Relaxed point defects in HfMgCu2O4 (P2/m)

Each is one defect in a periodic cell, named by the atoms that it adds and removes. Nearby atoms may have rearranged, and its site needn't be the most stable one. Unless it was free, the lattice is the bulk crystal's, which may come from another functional.

Cu in place of one O atom (Cu19Hf9Mg9O35, charge +2, atomic moments summing to 0.7 μB), loosely relaxed in r2SCAN:
72
Lattice="0 9.6296 0 7.2517 3.2099 -5.703 -9.0802 3.2099 -5.7173" pbc="T T T"
O -2.695 8.002 -10.43
O -2.682 11.23 -10.416
O -2.749 14.43 -10.44
Cu -0.385 5.539 -8.773
Cu -2.462 7.856 -8.599
Cu -0.009 9.91 -8.617
Cu -2.689 11.27 -8.588
Cu 0.008 12.759 -8.609
Cu 2.586 14.415 -8.613
Cu -2.772 14.454 -8.603
Cu 0.258 7.649 -8.281
O -2.785 4.779 -6.765
O 2.652 4.812 -6.777
O 0.017 6.394 -6.801
O -5.363 6.465 -6.799
O -2.69 8.004 -6.766
O -5.382 9.574 -6.805
O 0.039 9.648 -6.775
O -2.774 11.262 -6.763
O 0.009 12.814 -6.768
O 5.413 12.829 -6.768
O 5.484 6.399 -6.731
O 2.669 8.041 -6.744
O 5.456 9.622 -6.733
O 2.661 11.201 -6.747
O -5.533 12.842 -6.646
Mg -6.277 4.96 -5.851
Mg -6.289 11.092 -5.862
Mg -6.32 8.026 -5.787
Hf -3.595 9.611 -5.782
Hf -3.659 3.196 -5.685
Mg -0.928 4.78 -5.72
Mg 4.488 4.839 -5.717
Hf -3.592 6.43 -5.739
Hf 1.801 6.405 -5.728
Mg 4.522 8.017 -5.712
Hf 1.801 9.631 -5.658
Mg -0.921 11.247 -5.714
Mg 4.476 11.184 -5.707
Hf 1.804 12.83 -5.74
Mg -0.924 8.019 -5.645
O -1.879 3.204 -4.7
O 3.596 3.207 -4.745
O -4.521 4.849 -4.714
O 0.915 4.805 -4.726
O -1.828 6.387 -4.711
O 3.582 6.417 -4.741
O -7.26 6.478 -4.745
O -4.476 8.03 -4.723
O 0.91 8.006 -4.69
O -7.277 9.609 -4.743
O -1.832 9.639 -4.732
O 3.582 9.611 -4.656
O -4.532 11.181 -4.739
O 0.926 11.247 -4.669
Cu -1.816 3.218 -2.864
Cu 3.64 3.216 -2.912
Cu 0.873 4.817 -2.892
Cu -4.521 4.87 -2.877
Cu -1.817 6.375 -2.87
Cu 3.59 6.399 -2.913
Cu -4.546 7.999 -2.885
Cu -1.785 9.627 -2.905
Cu 0.951 8.092 -2.838
Cu 3.51 9.624 -2.801
Cu 0.975 11.14 -2.819
O 0.87 4.805 -1.06
O 0.944 1.528 -0.95
O 0.924 8.073 -0.975
Hf -0.158 9.613 -0.104
Hf 0.001 3.207 -0.018
Hf -0.007 6.398 -0.047

Cu in place of one O atom (Cu19Hf9Mg9O35, charge -2, atomic moments summing to 0.8 μB), loosely relaxed in r2SCAN:
72
Lattice="0 9.6296 0 7.2517 3.2099 -5.703 -9.0802 3.2099 -5.7173" pbc="T T T"
Hf -1.925 12.86 -11.118
O -2.782 11.076 -10.453
O -2.662 8.035 -10.398
O -2.761 14.65 -10.429
Cu 2.145 8.398 -8.68
Cu 0.055 6.508 -8.58
Cu 0.038 9.632 -8.582
Cu 2.574 10.73 -8.551
Cu -2.736 11.767 -8.645
Cu -5.294 12.9 -8.64
Cu -0.277 12.882 -8.55
Cu -2.794 14.069 -8.574
Cu -5.428 6.407 -8.477
Cu -2.75 7.943 -8.539
O 2.642 4.851 -6.771
O 5.457 6.34 -6.793
O -2.652 10.983 -6.828
O 0.034 6.448 -6.733
O -2.804 7.949 -6.676
O 2.689 7.935 -6.73
O -5.437 9.636 -6.748
O -0.047 9.606 -6.731
O 5.486 9.651 -6.651
O 2.723 11.371 -6.75
O -5.472 12.904 -6.749
O -0.001 12.871 -6.714
O 5.418 12.903 -6.729
O -2.803 4.993 -6.635
O -5.369 6.364 -6.601
Hf -3.537 12.763 -6.292
Hf 1.855 9.648 -5.941
Mg 4.512 7.998 -5.761
Hf 1.792 3.241 -5.721
Mg -6.395 4.813 -5.683
Mg 4.524 4.821 -5.677
Mg -0.928 4.861 -5.726
Hf 1.799 6.459 -5.66
Mg -0.921 8.037 -5.706
Mg -6.381 8.071 -5.709
Hf -3.643 9.635 -5.693
Mg -6.356 11.245 -5.711
Mg -0.904 11.178 -5.728
Mg 4.509 11.298 -5.691
Hf -3.664 6.445 -5.444
O -1.854 3.161 -4.79
O 3.545 9.654 -4.77
O 0.938 11.214 -4.761
O -4.469 11.295 -4.811
O -7.318 3.232 -4.717
O 0.905 4.831 -4.656
O 3.611 6.398 -4.694
O -7.347 6.451 -4.725
O 0.949 8.092 -4.696
O -1.843 9.612 -4.668
O -7.272 9.669 -4.691
O 3.548 3.261 -4.621
O -1.768 6.466 -4.628
O -4.565 8.146 -4.645
Cu -3.408 4.127 -3.878
Cu -4.478 1.859 -2.942
Cu -1.645 2.904 -2.917
Cu 3.579 6.379 -2.859
Cu -1.77 9.703 -2.851
Cu 0.873 11.215 -2.93
Cu 0.903 4.929 -2.813
Cu -1.835 6.433 -2.788
Cu 0.885 8.008 -2.848
O 0.907 1.622 -1.094
O 0.849 4.9 -0.979
O 0.848 7.981 -0.999
Hf -0.008 3.228 -0.079
Hf 0.003 9.636 -0.097

Cu in place of one O atom (Cu19Hf9Mg9O35, charge -4, atomic moments summing to 0.7 μB), relaxed in r2SCAN:
72
Lattice="0 9.6296 0 7.2517 3.2099 -5.703 -9.0802 3.2099 -5.7173" pbc="T T T"
Hf -1.919 6.39 -11.05
O -2.81 14.245 -10.469
O -2.789 8.163 -10.389
O -2.677 11.272 -10.405
Cu 1.248 7.152 -9.308
Cu 0.276 9.477 -8.636
Cu -2.735 11.457 -8.554
Cu -0.191 12.979 -8.625
Cu -0.74 6.141 -8.454
Cu -5.263 6.395 -8.521
Cu -2.744 7.403 -8.526
Cu -5.292 12.908 -8.54
Cu -2.797 4.941 -8.448
O 2.736 4.722 -6.794
O -5.446 9.621 -6.793
O 0.027 9.622 -6.77
O 2.698 11.285 -6.779
O 0.063 12.864 -6.797
O 0.05 6.418 -6.726
O 5.445 6.473 -6.729
O 2.81 8.074 -6.676
O 5.388 9.573 -6.743
O -2.756 11.299 -6.703
O 5.51 12.84 -6.666
O -5.287 12.859 -6.694
O -5.335 6.403 -6.648
O -2.769 7.996 -6.648
O -2.953 4.813 -6.421
Mg -6.431 4.814 -6.037
Hf 1.88 6.426 -5.955
Hf -3.625 9.629 -5.756
Hf 1.862 9.63 -5.83
Mg -6.343 11.222 -5.796
Mg -0.887 11.226 -5.776
Mg -0.913 4.831 -5.735
Mg 4.534 4.816 -5.737
Mg -6.35 8.042 -5.695
Mg -0.866 8.039 -5.733
Mg 4.516 11.222 -5.748
Hf 1.828 12.844 -5.728
Mg 4.542 8.037 -5.622
Hf -3.63 3.176 -5.37
Hf -3.599 6.486 -5.409
O -7.224 3.201 -4.9
O 0.986 4.849 -4.752
O -7.32 6.435 -4.773
O 0.991 8.031 -4.751
O -7.369 9.66 -4.77
O -1.665 3.156 -4.741
O 3.605 3.2 -4.657
O 3.58 6.387 -4.727
O -1.664 6.486 -4.733
O -4.567 8.182 -4.662
O -1.827 9.653 -4.681
O 3.579 9.678 -4.654
O -4.549 11.083 -4.683
O 0.944 11.22 -4.721
Cu -4.035 4.869 -3.072
Cu -1.926 3.308 -2.888
Cu 0.9 4.925 -2.927
Cu -1.941 6.31 -2.894
Cu 3.576 6.368 -2.902
Cu -4.446 7.196 -2.879
Cu 0.828 8.049 -2.906
Cu 0.73 11.13 -2.887
Cu -4.333 2.419 -2.841
Cu -1.672 9.664 -2.825
O 0.9 4.781 -1.095
O 0.833 8.096 -1.054
O 0.766 1.576 -1.044
Hf -0.017 6.445 -0.2
Hf -0.03 3.204 -0.023

Cu in place of one Hf atom (Cu19Hf8Mg9O36, charge -3), loosely relaxed in r2SCAN:
72
Lattice="0 9.6296 0 7.2517 3.2099 -5.703 -9.0802 3.2099 -5.7173" pbc="T T T"
Cu -1.828 6.422 -11.402
O -2.696 11.235 -10.42
O -2.832 8.23 -10.29
O -2.831 14.236 -10.301
Cu 2.71 4.815 -8.556
Cu 0.063 6.424 -8.602
Cu 2.642 7.914 -8.59
Cu -5.45 9.63 -8.569
Cu -0.013 9.635 -8.562
Cu -2.733 11.21 -8.59
Cu -5.48 6.428 -8.539
Cu -2.838 8.173 -8.504
Cu 0.015 12.832 -8.547
Cu -2.829 14.31 -8.521
O 2.698 8.018 -6.764
O -5.394 12.835 -6.766
O -2.745 4.843 -6.701
O 2.675 4.788 -6.715
O -5.384 6.441 -6.705
O 0.016 6.416 -6.739
O 5.44 6.429 -6.749
O -2.757 8.02 -6.676
O -5.382 9.611 -6.722
O 0.004 9.629 -6.726
O 5.443 9.616 -6.742
O -2.744 11.211 -6.739
O 2.694 11.261 -6.716
O 0.027 12.842 -6.703
O 5.418 12.841 -6.707
Hf 1.832 9.626 -5.759
Hf -3.639 12.832 -5.767
Hf 1.815 3.204 -5.654
Mg -6.435 4.764 -5.715
Mg -0.91 4.824 -5.718
Mg 4.612 4.767 -5.707
Hf 7.251 6.326 -5.702
Hf -3.654 6.42 -5.664
Hf 1.823 6.423 -5.743
Mg -6.405 8.027 -5.718
Mg -0.911 8.025 -5.709
Mg 4.582 8.021 -5.704
Hf -3.646 9.638 -5.676
Mg -0.914 11.224 -5.704
Mg -6.435 11.283 -5.714
Mg 4.613 11.283 -5.707
O -7.238 3.209 -4.71
O -1.849 3.207 -4.718
O 3.57 3.211 -4.656
O -4.515 4.784 -4.71
O 0.925 4.837 -4.689
O -7.266 6.431 -4.681
O -1.827 6.42 -4.697
O 3.559 6.438 -4.699
O -4.519 8.033 -4.663
O 0.933 8.033 -4.74
O -7.262 9.619 -4.673
O -1.839 9.633 -4.68
O 3.561 9.606 -4.716
O 0.92 11.2 -4.72
O -4.501 11.261 -4.694
Cu 1.004 1.734 -2.9
Cu -1.836 3.217 -2.875
Cu -1.812 6.414 -2.861
Cu 1.015 7.879 -2.913
Cu 3.656 9.618 -2.883
Cu 0.91 4.831 -2.836
Cu -4.461 8.134 -2.836
Cu -1.884 9.625 -2.816
O 1.009 1.808 -1.12
O 1.01 7.817 -1.128
O 0.873 4.811 -1.006
Hf 0.007 6.511 -0.004

Mg in place of one O atom (Cu18Hf9Mg10O35, charge +2), loosely relaxed in r2SCAN:
72
Lattice="0 9.6296 0 7.2517 3.2099 -5.703 -9.0802 3.2099 -5.7173" pbc="T T T"
Hf -1.829 9.642 -11.398
Hf -1.834 16.031 -11.397
O -2.657 8.028 -10.372
O -2.677 11.24 -10.386
O -2.674 14.434 -10.354
Cu -5.259 6.671 -8.609
Cu -5.423 9.623 -8.585
Cu -5.308 12.614 -8.617
Cu -2.753 4.834 -8.496
Cu -0.201 6.068 -8.466
Cu -2.753 7.973 -8.537
Cu -0.172 9.965 -8.489
Cu -2.688 11.281 -8.548
Cu -0.024 12.854 -8.545
Mg -6.293 4.837 -7.043
O 2.703 8.015 -6.84
O 2.707 4.81 -6.744
O 0.005 6.379 -6.679
O 5.501 6.419 -6.717
O -5.323 6.489 -6.743
O -2.729 7.987 -6.694
O -5.4 9.634 -6.745
O 5.489 9.628 -6.71
O 0.011 9.662 -6.702
O -2.733 11.287 -6.706
O 2.733 11.25 -6.728
O -5.337 12.798 -6.749
O 5.507 12.836 -6.711
O 0.049 12.857 -6.71
O -2.863 4.824 -6.63
Hf 1.852 6.435 -5.756
Hf -3.605 9.638 -5.755
Hf 1.863 9.613 -5.787
Hf 1.836 3.214 -5.681
Mg 4.547 4.821 -5.726
Mg -0.868 8.041 -5.68
Mg 4.544 8.018 -5.725
Mg -6.331 8.053 -5.694
Hf -9.054 9.632 -5.726
Mg -6.339 11.212 -5.703
Mg -0.869 11.237 -5.688
Mg 4.552 11.23 -5.68
Hf -3.582 3.176 -5.6
Mg -0.873 4.811 -5.65
Hf -3.576 6.465 -5.581
O -1.782 3.2 -4.676
O 3.649 3.243 -4.698
O 0.995 4.827 -4.666
O -1.785 6.437 -4.659
O 3.618 6.425 -4.708
O 0.987 8.039 -4.711
O -4.503 8.073 -4.678
O -7.283 9.63 -4.685
O -1.852 9.639 -4.683
O 3.617 9.59 -4.711
O -4.512 11.206 -4.689
O 0.97 11.216 -4.703
O -7.291 3.16 -4.607
O -7.281 6.447 -4.627
Mg -6.343 4.797 -4.034
Cu -4.024 4.82 -3.116
Cu -4.507 1.667 -2.864
Cu -4.464 7.974 -2.852
Cu 0.949 8.06 -2.867
Cu 0.613 11.132 -2.913
Cu -1.85 3.223 -2.846
Cu 0.998 4.85 -2.837
Cu -1.869 6.398 -2.833
Cu -1.757 9.644 -2.85
O 0.849 1.598 -1.066
O 0.918 4.794 -1.003
O 0.906 8.045 -1.02

Mg in place of one O atom (Cu18Hf9Mg10O35, charge +4), relaxed in r2SCAN:
72
Lattice="0 9.6296 0 7.2517 3.2099 -5.703 -9.0802 3.2099 -5.7173" pbc="T T T"
Hf -1.842 9.604 -11.37
O -2.676 7.89 -10.454
O -2.701 14.507 -10.457
O -2.704 11.237 -10.404
Cu -2.725 7.828 -8.618
Cu -0.278 10.157 -8.648
Cu -2.712 11.246 -8.581
Cu -0.05 12.834 -8.603
Cu -2.848 14.445 -8.615
Cu -0.613 5.568 -8.247
Mg 0.96 8.122 -8.071
O 0.197 6.671 -6.991
O 0.131 9.589 -6.866
O 5.279 12.825 -6.856
O -2.821 4.734 -6.758
O 2.629 4.85 -6.783
O -5.338 6.463 -6.812
O -2.725 7.951 -6.781
O 2.613 8.072 -6.809
O -5.383 9.512 -6.826
O 5.475 9.647 -6.751
O -2.805 11.246 -6.764
O -0.05 12.851 -6.761
O 5.496 6.372 -6.709
O 2.652 11.176 -6.741
O -5.581 12.81 -6.639
Mg -6.291 4.964 -5.988
Mg -6.29 11.022 -5.926
Mg -6.327 7.99 -5.77
Hf -3.61 9.571 -5.789
Hf 1.806 12.833 -5.823
Mg 4.465 4.836 -5.726
Hf -3.612 6.391 -5.705
Mg -0.923 8.006 -5.721
Mg 4.524 8.029 -5.741
Mg -0.945 11.229 -5.74
Mg 4.463 11.19 -5.697
Hf -3.716 12.786 -5.677
Hf 1.809 6.396 -5.638
Hf 1.81 9.661 -5.555
Mg -0.987 4.652 -5.539
O 3.554 3.22 -4.756
O 3.604 6.447 -4.758
O -1.806 9.605 -4.807
O -1.944 3.128 -4.654
O -4.576 4.806 -4.655
O 0.892 4.804 -4.726
O -7.251 6.348 -4.711
O -1.776 6.359 -4.747
O -4.476 7.997 -4.706
O 0.89 8.01 -4.69
O -7.275 9.626 -4.733
O -4.57 11.133 -4.743
O 0.885 11.279 -4.705
O 3.612 9.604 -4.649
Cu -1.865 9.613 -2.984
Cu 3.667 3.259 -2.929
Cu 0.914 4.813 -2.867
Cu -3.799 4.865 -2.88
Cu 3.591 6.346 -2.929
Cu -1.784 6.399 -2.893
Cu -4.497 7.991 -2.872
Cu -4.577 11.138 -2.91
Cu 0.907 11.179 -2.863
Cu -1.867 3.159 -2.829
Cu 0.94 8.071 -2.847
Cu 3.509 9.6 -2.796
O 0.907 1.548 -1.005
O 0.865 4.774 -1.02
O 0.923 8.051 -0.994
Hf -0.247 9.609 -0.325
Hf -0.004 6.391 -0.021

Mg in place of one O atom (Cu18Hf9Mg10O35, charge -2), relaxed in r2SCAN:
72
Lattice="0 9.6296 0 7.2517 3.2099 -5.703 -9.0802 3.2099 -5.7173" pbc="T T T"
Hf -1.82 9.587 -11.373
Hf -1.963 6.368 -11.071
O -2.822 14.218 -10.464
O -2.805 8.138 -10.399
O -2.664 11.236 -10.362
O -0.044 9.653 -10.26
Mg 1.116 8.082 -9.427
Cu 2.047 5.659 -8.711
Cu -0.372 6.146 -8.676
Cu -2.49 7.4 -8.565
Cu -0.1 12.85 -8.619
Cu -2.608 5.059 -8.547
Cu -2.688 11.325 -8.492
Cu -5.393 12.6 -8.533
Cu -0.183 10.012 -8.42
O -5.481 6.605 -6.98
O 2.619 4.764 -6.863
O -2.711 8.164 -6.775
O 5.424 9.534 -6.789
O -5.408 9.566 -6.775
O 2.629 11.139 -6.757
O 0.008 12.807 -6.784
O -2.805 4.56 -6.666
O 5.49 6.435 -6.694
O -5.413 12.627 -6.697
O 5.544 12.811 -6.661
Mg -6.181 4.802 -6.592
O -0.099 6.407 -6.641
O 2.659 8.156 -6.612
O 0.017 9.671 -6.623
O -2.794 11.258 -6.644
Hf -3.575 6.391 -6.091
Hf 1.775 6.411 -5.951
Mg 4.494 4.832 -5.797
Mg 4.497 11.158 -5.784
Hf 1.802 12.843 -5.808
Mg -0.947 4.761 -5.709
Mg -6.325 7.994 -5.727
Hf -3.625 9.619 -5.685
Mg -6.305 11.073 -5.74
Mg -0.945 11.239 -5.689
Mg -0.95 8 -5.637
Mg 4.51 8.007 -5.616
Hf 1.771 9.614 -5.523
Hf -3.707 3.23 -5.316
O -4.814 5.004 -5.128
O 3.623 3.191 -4.864
O -2.007 6.346 -4.756
O 3.516 6.379 -4.751
O -4.493 7.913 -4.763
O -7.321 9.537 -4.759
O -1.741 3.149 -4.675
O 0.954 4.795 -4.744
O 0.892 7.971 -4.613
O -1.843 9.601 -4.619
O 3.626 9.63 -4.627
O -4.563 11.076 -4.624
O 0.933 11.307 -4.602
Cu 3.757 3.385 -3.066
Cu 0.923 4.753 -2.906
Cu -2.012 6.231 -2.92
Cu 3.549 6.375 -2.904
Cu -4.557 7.811 -2.914
Cu 0.651 1.578 -2.758
Cu -1.695 3.201 -2.836
Cu 0.923 8.102 -2.757
Cu -1.644 9.617 -2.797
Cu -3.836 4.347 -2.655
O 0.884 4.731 -1.062
O 0.92 1.476 -0.868
O 0.91 8.124 -0.88
Hf -0.013 6.389 -0.111

Mg in place of one O atom (Cu18Hf9Mg10O35, charge -4), loosely relaxed in r2SCAN:
72
Lattice="0 9.6296 0 7.2517 3.2099 -5.703 -9.0802 3.2099 -5.7173" pbc="T T T"
Hf -1.81 9.6 -11.269
O -2.768 8.009 -10.509
O -2.786 14.363 -10.546
O -2.707 11.237 -10.283
O -0.058 9.745 -10.13
Mg 1.016 8.057 -9.576
Cu 1.994 5.714 -8.739
Cu -0.44 6.128 -8.728
Cu -2.704 4.994 -8.589
Cu -2.611 7.34 -8.649
Cu -0.133 12.847 -8.591
Cu -5.468 12.522 -8.529
Cu -2.736 11.372 -8.426
Cu -0.063 10.029 -8.299
O -5.47 6.659 -6.995
O 2.629 4.806 -6.894
Mg -6.088 4.795 -6.79
O -2.687 8.185 -6.785
O -5.39 9.547 -6.762
O 5.462 9.532 -6.782
O -0.039 12.828 -6.769
O -2.789 4.526 -6.659
O -0.121 6.367 -6.69
O 5.511 6.459 -6.651
O 2.63 11.103 -6.728
O -5.409 12.568 -6.677
O 5.399 12.798 -6.722
O -2.797 11.276 -6.585
O -7.993 4.883 -6.454
O 2.638 8.188 -6.528
O 0.047 9.682 -6.508
Hf -3.55 6.389 -6.162
Hf 1.749 6.431 -5.937
Hf 1.819 12.832 -5.88
Mg 4.485 4.838 -5.789
Mg 4.484 11.167 -5.771
Mg -0.941 4.756 -5.686
Mg -6.322 7.978 -5.711
Mg -0.942 7.981 -5.659
Hf -3.613 9.594 -5.653
Hf 7.222 9.595 -5.699
Mg -6.293 11.022 -5.699
Mg 4.491 8.012 -5.636
Mg -0.936 11.268 -5.628
Hf -3.733 3.236 -5.295
Hf 1.72 9.606 -5.278
O -4.846 5.008 -5.22
O 3.598 3.214 -4.87
O -2.016 6.336 -4.771
O 0.965 4.79 -4.74
O 3.534 6.368 -4.74
O -4.481 7.892 -4.749
O -7.288 9.493 -4.712
O -1.776 3.171 -4.628
O 0.863 7.816 -4.643
O -1.85 9.583 -4.643
O 3.684 9.639 -4.621
O -4.554 11.061 -4.584
O 0.951 11.469 -4.643
Cu 3.865 3.431 -3.083
Cu 0.904 4.738 -2.889
Cu -2.044 6.193 -2.919
Cu 3.585 6.353 -2.894
Cu -4.556 7.713 -2.888
Cu -1.768 3.295 -2.792
Cu 0.95 8.538 -2.785
Cu -1.457 9.598 -2.841
Cu 0.713 10.823 -2.797
Cu -3.964 4.452 -2.634
O 0.852 4.725 -1.025
O 0.985 7.924 -0.876
Hf -0.051 9.607 -0.188

Mg in place of one O atom (Cu18Hf9Mg10O35, charge +1, atomic moments summing to 0.6 μB), loosely relaxed in r2SCAN:
72
Lattice="0 9.6296 0 7.2517 3.2099 -5.703 -9.0802 3.2099 -5.7173" pbc="T T T"
Hf -1.81 6.407 -11.398
Hf -1.815 12.846 -11.397
O -2.643 8.03 -10.378
O -2.677 11.228 -10.378
O -2.676 14.451 -10.347
Cu -5.279 6.72 -8.643
Cu -5.41 9.626 -8.594
Cu -5.297 12.551 -8.639
Cu -0.034 12.859 -8.557
Cu -2.72 4.833 -8.479
Cu -0.192 6.1 -8.469
Cu -2.759 7.949 -8.534
Cu -0.176 9.938 -8.476
Cu -2.72 11.291 -8.531
Mg -6.168 4.82 -6.998
O -5.326 6.565 -6.796
O 2.68 8.02 -6.792
O -5.415 9.63 -6.755
O -5.322 12.706 -6.792
O 2.707 4.827 -6.747
O 0.01 6.377 -6.681
O 5.511 6.42 -6.72
O -2.756 7.952 -6.689
O 5.495 9.631 -6.71
O -0.004 9.658 -6.688
O 2.723 11.237 -6.728
O -2.755 11.311 -6.689
O 5.528 12.846 -6.72
O 0.055 12.858 -6.729
O -2.863 4.818 -6.619
Hf -3.599 9.635 -5.799
Hf 1.842 9.615 -5.759
Hf 1.83 3.22 -5.702
Mg -0.896 4.81 -5.67
Mg 4.555 4.825 -5.739
Hf -9.061 6.43 -5.71
Hf 1.839 6.435 -5.738
Mg -0.903 8.021 -5.684
Mg 4.544 8.016 -5.734
Mg -6.33 8.067 -5.71
Mg -6.331 11.198 -5.722
Mg -0.895 11.248 -5.696
Mg 4.553 11.236 -5.691
Hf -3.638 3.233 -5.488
Hf -3.636 6.413 -5.51
O -1.75 3.189 -4.697
O 3.652 3.246 -4.73
O 0.987 4.817 -4.667
O -1.781 6.438 -4.673
O 3.627 6.421 -4.714
O 0.962 8.035 -4.695
O -4.522 8.082 -4.675
O -7.284 9.635 -4.692
O -1.866 9.634 -4.689
O 3.622 9.593 -4.725
O -4.526 11.175 -4.688
O 0.964 11.235 -4.697
O -7.279 3.153 -4.605
O -7.289 6.475 -4.61
Mg -6.286 4.812 -4.117
Cu -3.988 4.763 -3.054
Cu -4.491 1.717 -2.869
Cu -1.837 3.223 -2.861
Cu -4.479 7.955 -2.854
Cu 0.916 8.048 -2.856
Cu -1.738 9.651 -2.86
Cu 0.64 11.191 -2.894
Cu 0.965 4.841 -2.837
Cu -1.881 6.386 -2.841
O 0.928 1.601 -1.046
O 0.908 4.811 -1.001
O 0.898 8.036 -1.013

Mg in place of one O atom (Cu18Hf9Mg10O35, charge +3, atomic moments summing to 0.6 μB), loosely relaxed in r2SCAN:
72
Lattice="0 9.6296 0 7.2517 3.2099 -5.703 -9.0802 3.2099 -5.7173" pbc="T T T"
O -2.767 14.431 -10.453
O -2.721 7.982 -10.439
O -2.696 11.223 -10.418
Cu -0.186 10.099 -8.656
Cu -0.475 5.817 -8.609
Cu -2.636 7.849 -8.604
Cu -2.681 11.243 -8.591
Cu -0.04 12.849 -8.621
Cu 2.632 14.425 -8.604
Cu -2.77 14.465 -8.615
Mg 0.799 7.946 -7.987
O 0.101 9.528 -6.854
O -2.79 4.772 -6.775
O 2.626 4.847 -6.766
O -5.362 6.459 -6.818
O 0.085 6.485 -6.83
O -2.704 7.984 -6.766
O 2.541 8.001 -6.812
O -5.383 9.56 -6.803
O 2.651 11.146 -6.752
O -2.777 11.242 -6.769
O -0.026 12.818 -6.783
O 5.375 12.821 -6.796
O 5.474 6.392 -6.744
O 5.45 9.606 -6.749
O -5.546 12.824 -6.658
Mg -6.293 4.951 -5.919
Mg -6.297 11.074 -5.854
Mg -6.335 8.012 -5.79
Hf -3.607 9.594 -5.774
Hf 1.804 12.808 -5.832
Mg -0.948 4.753 -5.717
Mg 4.478 4.829 -5.741
Hf -3.614 6.409 -5.736
Mg 4.522 8.005 -5.738
Mg -0.941 11.248 -5.723
Mg 4.47 11.173 -5.718
Hf -3.675 12.814 -5.706
Hf 1.793 6.365 -5.574
Mg -0.949 7.995 -5.628
Hf 1.8 9.636 -5.575
O 3.557 3.198 -4.768
O -7.267 6.43 -4.755
O -7.283 9.605 -4.752
O -1.814 9.63 -4.76
O -1.898 3.193 -4.702
O 0.891 4.745 -4.725
O -4.537 4.823 -4.703
O -1.818 6.362 -4.723
O 3.612 6.43 -4.74
O -4.481 8.011 -4.719
O 0.889 8.007 -4.655
O 3.595 9.57 -4.67
O -4.535 11.173 -4.733
O 0.893 11.248 -4.701
Cu -1.859 3.224 -2.871
Cu 3.647 3.234 -2.936
Cu -3.957 4.828 -2.889
Cu 0.872 4.777 -2.887
Cu -1.836 6.342 -2.881
Cu 3.602 6.385 -2.908
Cu -4.531 7.968 -2.886
Cu -1.803 9.631 -2.931
Cu 0.963 8.123 -2.813
Cu 3.501 9.587 -2.809
Cu 0.923 11.134 -2.847
O 0.853 4.795 -1.057
O 0.912 1.525 -0.979
O 0.922 8.071 -0.963
Hf -0.19 9.606 -0.142
Hf -0.011 3.194 -0.006
Hf -0.011 6.395 -0.03

Mg in place of one O atom (Cu18Hf9Mg10O35, charge -1, atomic moments summing to 0.7 μB), loosely relaxed in r2SCAN:
72
Lattice="0 9.6296 0 7.2517 3.2099 -5.703 -9.0802 3.2099 -5.7173" pbc="T T T"
Hf -1.828 9.596 -11.355
Hf -1.941 6.379 -11.154
O -2.791 8.102 -10.394
O -2.669 11.24 -10.36
O -2.8 14.268 -10.438
O -0.048 9.65 -10.258
Mg 1.058 8.053 -9.422
Cu 2.099 5.615 -8.703
Cu -0.347 6.113 -8.658
Cu -2.42 7.382 -8.581
Cu -0.101 12.862 -8.611
Cu -2.588 4.897 -8.545
Cu -2.684 11.346 -8.498
Cu -5.414 12.595 -8.54
Cu -0.182 10.019 -8.422
O -5.457 6.604 -6.965
O 2.626 4.757 -6.86
O -2.721 8.097 -6.793
O -5.408 9.553 -6.792
O 5.432 9.553 -6.765
O -0.004 12.821 -6.776
O -2.811 4.627 -6.677
O -0.107 6.401 -6.654
O 5.499 6.427 -6.699
O 2.629 11.156 -6.745
O -2.796 11.272 -6.654
O -5.417 12.631 -6.701
O 5.54 12.81 -6.678
Mg -6.168 4.813 -6.601
O 2.66 8.165 -6.637
O 0.009 9.676 -6.628
Hf -3.601 6.408 -5.983
Hf 1.777 6.412 -5.957
Mg 4.49 4.831 -5.792
Mg -6.298 11.053 -5.768
Mg 4.492 11.172 -5.761
Hf 1.795 12.851 -5.798
Mg -0.944 4.773 -5.692
Mg -6.33 7.997 -5.726
Hf -3.62 9.613 -5.722
Mg -0.945 11.247 -5.683
Mg -0.94 7.999 -5.644
Mg 4.504 8.015 -5.62
Hf 1.769 9.62 -5.537
Hf -3.722 3.208 -5.349
O -4.821 4.985 -5.079
O 3.619 3.203 -4.848
O 3.518 6.39 -4.766
O -7.316 9.552 -4.751
O -1.774 3.166 -4.677
O 0.952 4.807 -4.736
O -1.996 6.347 -4.719
O -4.497 7.931 -4.742
O 0.899 7.97 -4.632
O -1.855 9.593 -4.642
O 3.621 9.632 -4.63
O -4.551 11.061 -4.643
O 0.922 11.307 -4.606
Cu 3.696 3.408 -3.053
Cu 0.929 4.774 -2.897
Cu -1.987 6.249 -2.89
Cu 3.542 6.375 -2.919
Cu -4.566 7.86 -2.895
Cu 0.693 1.556 -2.767
Cu -1.726 3.208 -2.839
Cu 0.94 8.091 -2.777
Cu -1.664 9.607 -2.818
Cu -3.865 4.356 -2.66
O 0.876 4.735 -1.049
O 0.93 1.488 -0.88
O 0.914 8.117 -0.899
Hf -0.012 6.389 -0.094
